Relaxed structures: P21/m HfTe3(001) on C2/m As2Te3(201)

7 cells of HfTe3(001) on 3 of As2Te3(201), with [210] along [010]; the film is strained by −1.0% and −3.3% in the plane and +1.5% along its normal. The learned potential PET-MAD placed the film on the substrate, for up to three pairs of terminations. DFT then relaxed up to 6 Å on each side of the interface, with the rest of the substrate held and the rest of the film rigid, and the same atoms of each slab alone.

The interface (48 As, 28 Hf and 156 Te atoms), relaxed in r2SCAN+rVV10:
232
Lattice="-12.0649 0 0 -2.0108 -12.8839 0 0 0 56" pbc="T T F"
Te -10.047 -12.171 7.254
Te -6.025 -12.171 7.254
Te -2.004 -12.171 7.254
Te -12.059 -8.785 7.812
Te -8.037 -8.785 7.812
Te -4.016 -8.785 7.812
Te -10.06 -5.152 8.512
Te -6.038 -5.152 8.512
Te -2.016 -5.152 8.512
As -12.053 -1.547 8.557
As -8.032 -1.547 8.557
As -4.01 -1.547 8.557
As -12.067 -11.185 9.097
As -8.045 -11.185 9.097
As -4.023 -11.185 9.097
As -10.057 -8.048 9.693
As -6.035 -8.048 9.693
As -2.014 -8.048 9.693
As -12.061 -4.759 10.294
As -8.04 -4.759 10.294
As -4.018 -4.759 10.294
Te -10.043 -1.137 10.3
Te -6.021 -1.137 10.3
Te -2 -1.137 10.3
Te -10.048 -10.426 10.988
Te -6.026 -10.426 10.988
Te -2.005 -10.426 10.988
Te -12.059 -7.056 11.581
Te -8.038 -7.056 11.581
Te -4.016 -7.056 11.581
Te -10.054 -3.829 12.901
Te -6.032 -3.829 12.901
Te -2.011 -3.829 12.901
Te -12.065 -0.462 13.544
Te -8.043 -0.462 13.544
Te -4.022 -0.462 13.544
As -10.054 -6.161 14.14
As -6.032 -6.161 14.14
As -2.011 -6.161 14.14
Te -12.065 -9.829 14.285
Te -8.043 -9.829 14.285
Te -4.022 -9.829 14.285
As -12.065 -2.903 14.822
As -8.043 -2.903 14.822
As -4.022 -2.903 14.822
As -12.065 -12.614 15.393
As -8.043 -12.614 15.393
As -4.022 -12.614 15.393
Te -12.065 -5.688 15.93
Te -8.043 -5.688 15.93
Te -4.022 -5.688 15.93
As -10.054 -9.356 16.076
As -6.032 -9.356 16.076
As -2.011 -9.356 16.076
Te -10.054 -2.171 16.672
Te -6.032 -2.171 16.672
Te -2.011 -2.171 16.672
Te -10.054 -11.688 17.314
Te -6.032 -11.688 17.314
Te -2.011 -11.688 17.314
Te -12.065 -8.456 18.582
Te -8.043 -8.456 18.582
Te -4.022 -8.456 18.582
Te -10.054 -5.089 19.225
Te -6.032 -5.089 19.225
Te -2.011 -5.089 19.225
As -12.065 -10.788 19.82
As -8.043 -10.788 19.82
As -4.022 -10.788 19.82
Te -12.065 -1.572 19.966
Te -8.043 -1.572 19.966
Te -4.022 -1.572 19.966
As -10.054 -7.53 20.503
As -6.032 -7.53 20.503
As -2.011 -7.53 20.503
As -12.065 -4.357 21.074
As -8.043 -4.357 21.074
As -4.022 -4.357 21.074
Te -10.054 -10.315 21.611
Te -6.032 -10.315 21.611
Te -2.011 -10.315 21.611
As -10.054 -1.099 21.757
As -6.032 -1.099 21.757
As -2.011 -1.099 21.757
Te -12.065 -6.798 22.352
Te -8.043 -6.798 22.352
Te -4.022 -6.798 22.352
Te -10.054 -3.431 22.995
Te -6.032 -3.431 22.995
Te -2.011 -3.431 22.995
Te -12.062 -0.214 24.296
Te -8.047 -0.224 24.295
Te -4.022 -0.206 24.312
Te -12.067 -9.727 24.862
Te -8.061 -9.728 24.878
Te -4.011 -9.733 24.879
Te -10.057 -6.246 25.439
Te -6.001 -6.255 25.494
Te -2.052 -6.245 25.491
As -12.061 -2.501 25.602
As -8.049 -2.507 25.601
As -4.021 -2.505 25.599
As -12.07 -12.106 26.211
As -8.055 -12.125 26.206
As -4.013 -12.129 26.209
As -10.072 -8.973 26.724
As -6.024 -9.003 26.734
As -2.014 -8.981 26.781
As -12.066 -5.688 27.169
As -8.048 -5.739 27.189
As -4.024 -5.775 27.268
Te -10.056 -2.034 27.381
Te -6.034 -2.04 27.376
Te -2.008 -2.044 27.379
Te -6.03 -11.402 28.039
Te -10.075 -11.356 28.055
Te -1.998 -11.386 28.069
Te -8.056 -7.956 28.525
Te -4.008 -8.044 28.566
Te -12.083 -7.87 28.56
Te -3.708 -10.264 31.723
Te -2.185 -5.774 31.719
Te -11.469 -4.77 31.703
Te -8.788 -3.958 31.712
Te -6.012 -2.905 31.746
Te -3.339 -2.073 31.7
Te -0.551 -1.07 31.707
Te -9.932 -0.247 31.698
Te -9.16 -12.127 31.778
Te -6.49 -11.252 31.823
Te -13.075 -9.455 31.785
Te -10.293 -8.464 31.803
Te -4.876 -6.558 31.787
Te -7.613 -7.599 31.975
Hf -13.863 -11.714 33.447
Hf -10.702 -2.507 33.422
Hf -8.418 -9.884 33.531
Hf -2.944 -8.012 33.455
Hf -9.583 -6.176 33.49
Hf -4.083 -4.32 33.458
Hf -5.24 -0.661 33.468
Te -4.52 -12.627 34.631
Te -11.142 -10.796 34.642
Te -12.291 -7.099 34.636
Te -6.825 -5.245 34.646
Te -1.362 -3.417 34.621
Te -7.978 -1.582 34.627
Te -5.662 -8.943 34.654
Te -7.828 -11.73 35.711
Te -2.375 -9.868 35.676
Te -8.994 -8.019 35.716
Te -3.52 -6.173 35.681
Te -10.139 -4.321 35.682
Te -4.668 -2.502 35.686
Te -11.277 -0.669 35.667
Hf -10.56 -12.625 36.865
Hf -5.102 -10.784 36.865
Hf -11.709 -8.944 36.865
Hf -6.251 -7.103 36.865
Hf -12.858 -5.263 36.865
Hf -7.4 -3.422 36.865
Hf -1.942 -1.581 36.865
Te -12.48 -11.26 38.542
Te -7.022 -9.419 38.542
Te -1.564 -7.579 38.542
Te -8.171 -5.738 38.542
Te -2.713 -3.898 38.542
Te -9.32 -2.057 38.542
Te -3.862 -0.217 38.542
Te -3.206 -12.152 38.575
Te -9.813 -10.311 38.575
Te -4.355 -8.471 38.575
Te -10.962 -6.63 38.575
Te -5.504 -4.79 38.575
Te -12.111 -2.949 38.575
Te -6.653 -1.109 38.575
Te -10.633 -12.64 42.017
Te -7.841 -11.731 41.968
Te -5.175 -10.8 42.017
Te -2.383 -9.89 41.968
Te -11.782 -8.959 42.017
Te -8.99 -8.05 41.968
Te -6.324 -7.119 42.017
Te -3.532 -6.209 41.968
Te -0.866 -5.278 42.017
Te -10.139 -4.369 41.968
Te -7.473 -3.438 42.017
Te -4.681 -2.528 41.968
Te -2.015 -1.597 42.017
Te -11.288 -0.688 41.968
Hf -12.554 -11.274 43.687
Hf -7.096 -9.433 43.687
Hf -1.638 -7.593 43.687
Hf -8.245 -5.752 43.687
Hf -2.787 -3.912 43.687
Hf -9.394 -2.071 43.687
Hf -3.936 -0.23 43.687
Te -3.214 -12.182 44.876
Te -9.821 -10.342 44.876
Te -4.363 -8.501 44.876
Te -10.97 -6.661 44.876
Te -5.512 -4.82 44.876
Te -12.119 -2.98 44.876
Te -6.661 -1.139 44.876
Te -6.523 -11.27 45.893
Te -13.13 -9.43 45.893
Te -7.672 -7.589 45.893
Te -2.215 -5.749 45.893
Te -8.822 -3.908 45.893
Te -3.364 -2.068 45.893
Te -9.971 -0.227 45.893
Hf -9.255 -12.188 47.085
Hf -3.797 -10.347 47.085
Hf -10.404 -8.507 47.085
Hf -4.946 -6.666 47.085
Hf -11.553 -4.826 47.085
Hf -6.095 -2.985 47.085
Hf -0.637 -1.145 47.085
Te -4.574 -12.621 48.771
Te -1.872 -11.753 48.776
Te -11.181 -10.781 48.771
Te -8.479 -9.913 48.776
Te -5.723 -8.94 48.771
Te -3.021 -8.072 48.776
Te -12.33 -7.1 48.771
Te -9.628 -6.232 48.776
Te -6.872 -5.259 48.771
Te -4.17 -4.391 48.776
Te -1.414 -3.419 48.771
Te -10.777 -2.551 48.776
Te -8.021 -1.578 48.771
Te -5.319 -0.71 48.776

The strained slab of P21/m HfTe3(001) alone (28 Hf and 84 Te atoms), relaxed in r2SCAN+rVV10:
112
Lattice="-12.0649 0 0 -2.0108 -12.8839 0 0 0 30.24" pbc="T T F"
Te -9.171 -12.121 6.596
Te -6.493 -11.284 6.603
Te -3.714 -10.28 6.596
Te -13.1 -9.444 6.603
Te -10.321 -8.44 6.596
Te -7.642 -7.603 6.603
Te -4.862 -6.599 6.596
Te -2.185 -5.763 6.603
Te -11.47 -4.759 6.596
Te -8.791 -3.922 6.603
Te -6.011 -2.918 6.596
Te -3.334 -2.081 6.602
Te -0.554 -1.077 6.596
Te -9.94 -0.241 6.603
Hf -13.867 -11.703 8.31
Hf -8.409 -9.863 8.31
Hf -2.951 -8.022 8.31
Hf -9.558 -6.181 8.31
Hf -4.1 -4.341 8.31
Hf -10.707 -2.5 8.31
Hf -5.249 -0.659 8.31
Te -4.529 -12.622 9.483
Te -11.136 -10.782 9.483
Te -5.678 -8.941 9.483
Te -12.285 -7.101 9.483
Te -6.827 -5.26 9.483
Te -1.369 -3.42 9.483
Te -7.976 -1.579 9.483
Te -7.834 -11.703 10.531
Te -2.376 -9.862 10.531
Te -8.983 -8.022 10.531
Te -3.525 -6.181 10.531
Te -10.132 -4.341 10.531
Te -4.674 -2.5 10.531
Te -11.281 -0.66 10.531
Hf -10.561 -12.623 11.707
Hf -5.103 -10.783 11.707
Hf -11.71 -8.942 11.707
Hf -6.252 -7.102 11.707
Hf -12.859 -5.261 11.707
Hf -7.401 -3.421 11.707
Hf -1.943 -1.58 11.707
Te -3.207 -12.15 13.418
Te -12.481 -11.258 13.384
Te -9.814 -10.31 13.418
Te -7.023 -9.418 13.384
Te -4.356 -8.469 13.418
Te -1.565 -7.577 13.384
Te -10.963 -6.629 13.418
Te -8.172 -5.737 13.384
Te -5.506 -4.788 13.418
Te -2.714 -3.896 13.384
Te -12.113 -2.948 13.418
Te -9.321 -2.056 13.384
Te -6.655 -1.107 13.418
Te -3.863 -0.215 13.384
Te -7.842 -11.73 16.81
Te -2.384 -9.889 16.81
Te -8.991 -8.049 16.81
Te -3.533 -6.208 16.81
Te -10.14 -4.367 16.81
Te -4.682 -2.527 16.81
Te -11.289 -0.686 16.81
Te -10.634 -12.639 16.859
Te -5.176 -10.799 16.859
Te -11.783 -8.958 16.859
Te -6.325 -7.117 16.859
Te -0.867 -5.277 16.859
Te -7.474 -3.436 16.859
Te -2.016 -1.596 16.859
Hf -12.555 -11.272 18.529
Hf -7.097 -9.432 18.529
Hf -1.639 -7.591 18.529
Hf -8.246 -5.751 18.529
Hf -2.788 -3.91 18.529
Hf -9.395 -2.07 18.529
Hf -3.938 -0.229 18.529
Te -3.215 -12.181 19.718
Te -9.822 -10.34 19.718
Te -4.364 -8.5 19.718
Te -10.971 -6.659 19.718
Te -5.513 -4.819 19.718
Te -12.12 -2.978 19.718
Te -6.662 -1.138 19.718
Te -6.524 -11.269 20.735
Te -13.132 -9.428 20.735
Te -7.674 -7.588 20.735
Te -2.216 -5.747 20.735
Te -8.823 -3.907 20.735
Te -3.365 -2.066 20.735
Te -9.972 -0.226 20.735
Hf -9.256 -12.186 21.927
Hf -3.798 -10.346 21.927
Hf -10.405 -8.505 21.927
Hf -4.947 -6.665 21.927
Hf -11.554 -4.824 21.927
Hf -6.096 -2.984 21.927
Hf -0.638 -1.143 21.927
Te -4.575 -12.62 23.613
Te -1.873 -11.752 23.618
Te -11.182 -10.779 23.613
Te -8.48 -9.911 23.618
Te -5.724 -8.939 23.613
Te -3.022 -8.071 23.618
Te -12.331 -7.098 23.613
Te -9.63 -6.23 23.618
Te -6.873 -5.258 23.613
Te -4.171 -4.39 23.618
Te -1.415 -3.417 23.613
Te -10.778 -2.549 23.618
Te -8.022 -1.577 23.613
Te -5.32 -0.709 23.618
